Relaxed surfaces of Al4SbP3 (Amm2)

Miller indices refer to the conventional cell with roughly a = 4.0 Å, b = 8.0 Å, c = 11.3 Å. A slab's termination, or an adsorbate's site, needn't be the most stable one. Unless it was free, the lattice is the bulk crystal's, which may come from another functional.

A (100) slab (12 Al, 9 P and 3 Sb atoms), relaxed in r2SCAN+rVV10 with the first 8 atoms held:
24
Lattice="6.9126 0 0 -2.302 6.518 0 0 0 24.2364" pbc="T T F"
Al 6.75 0.115 11.123
P -0.009 2.468 11.123
Al 2.305 3.259 11.123
P 2.28 5.705 11.123
Al 3.57 0.062 13.114
P 3.445 2.453 13.114
Al 5.741 3.131 13.114
Sb -1.158 5.709 13.114
P -0.111 2.564 7.043
P 2.155 5.769 7.043
Al 6.496 0.295 7.407
Al 1.956 3.506 7.667
Al 3.599 0.053 9.099
Al 5.759 3.107 9.099
Sb -1.138 5.695 9.064
P 3.46 2.442 9.166
P 0.021 2.431 15.065
Al 2.305 3.259 15.094
P 2.326 5.689 15.065
Al 6.845 0.048 15.325
Al 3.181 0.25 16.562
Al 5.434 3.436 16.562
P 3.375 2.502 17.047
Sb -1.287 5.8 17.664

A (010) slab (12 Al, 9 P and 3 Sb atoms), relaxed in r2SCAN+rVV10:
24
Lattice="3.9825 0 0 0 11.2868 0 0 0 26.2837" pbc="T T F"
P 0 4.06 7.112
Al 1.991 3.088 7.702
Sb 1.991 7.246 8.672
Al 0 5.551 9.009
P 1.991 1.312 9.267
Al 0 0.242 9.92
Al 1.991 2.974 11.095
P 0 4.288 11.102
Al 1.991 8.233 11.09
P 0 9.621 11.206
Sb 1.991 1.342 13.142
Al 0 5.6 13.142
P 1.991 6.959 13.142
Al 0 10.946 13.142
P 0 9.621 15.077
Al 1.991 2.974 15.189
P 0 4.288 15.182
Al 1.991 8.233 15.194
Al 0 0.242 16.363
P 1.991 1.312 17.017
Al 0 5.551 17.275
Sb 1.991 7.246 17.612
Al 1.991 3.088 18.581
P 0 4.06 19.172

A (124) slab (24 Al, 18 P and 6 Sb atoms), relaxed in r2SCAN+rVV10 with the first 16 atoms held:
48
Lattice="7.9777 0 0 -0.0188 11.2776 0 0 0 24.4918" pbc="T T F"
Al 4.117 5.632 11.129
P 5.972 9.871 11.247
Sb 1.991 4.222 11.263
P 5.996 4.213 11.261
Al 7.866 5.715 11.252
P 1.985 9.861 11.259
Al 3.967 11.271 11.27
Al -0.004 11.188 11.369
Al 6.105 8.448 13.123
P 0.001 1.41 13.242
Al 1.877 8.531 13.246
P 3.992 1.4 13.254
Al 5.974 2.809 13.264
P 0.006 7.029 13.255
Sb 3.979 7.039 13.258
Al 2.003 2.727 13.363
Sb 5.901 9.479 6.718
P 2.026 4.292 7.158
P 2.083 9.595 7.233
P 5.958 4.267 7.272
Al 0.075 10.661 7.534
Al 3.945 10.882 7.736
Al 3.984 5.395 7.782
Al 0.012 5.285 7.871
Al 2.13 2.838 9.024
Sb 7.965 1.375 9.162
Al 5.87 2.932 9.214
Al 5.987 8.487 9.235
P 4.017 1.395 9.274
P 4.008 7.145 9.313
P 7.961 7.125 9.338
Al 1.994 8.459 9.298
P 1.965 4.23 15.212
P 5.997 4.222 15.195
Al -0.004 5.618 15.237
P 1.965 9.909 15.224
Al 3.865 0.116 15.28
Al 0.142 0.151 15.327
Sb 5.991 9.917 15.311
Al 3.978 5.508 15.4
Al 1.999 8.014 16.663
Al 5.915 2.479 16.757
Al 2.035 2.591 16.85
Al 5.972 7.83 16.827
P 3.947 1.389 17.269
P 0.058 6.823 17.256
P 3.923 6.832 17.357
Sb 0.015 1.288 17.786

A (111) slab (16 Al, 12 P and 4 Sb atoms), relaxed in r2SCAN+rVV10 with the first 13 atoms held:
32
Lattice="6.9126 0 0 2.302 7.6384 0 0 0 26.6564" pbc="T T F"
Al 8.084 5.786 10.665
P 2.331 1.382 11.022
P 3.468 5.208 11.019
Al 3.342 3.168 12.265
Al 4.607 6.934 12.298
Sb 5.768 2.424 12.72
P 6.922 6.259 12.71
Al 7.075 4.251 13.937
Al 5.782 0.224 14.064
P 2.331 3.459 14.421
P 3.468 7.284 14.417
Al 2.305 1.372 15.696
Al 3.342 5.244 15.663
Al 0.745 0.635 7.534
P 3.584 3.237 7.579
P 4.85 6.916 7.553
Al 1.337 3.16 7.786
Al 3.317 1.187 8.775
Al 4.567 4.944 8.853
Sb 5.71 0.254 9.169
P 6.873 4.21 9.388
Al 7.049 2.1 10.471
P 4.591 0.631 16.097
Sb 5.805 4.563 16.297
Al 5.604 2.238 17.478
Al 7.02 6.469 17.634
P 1.037 1.696 17.742
P 2.37 5.56 17.885
Al 2.622 3.255 18.515
Al 3.934 7.229 18.604
P 4.439 2.309 19.55
Sb 6.148 7.465 19.999
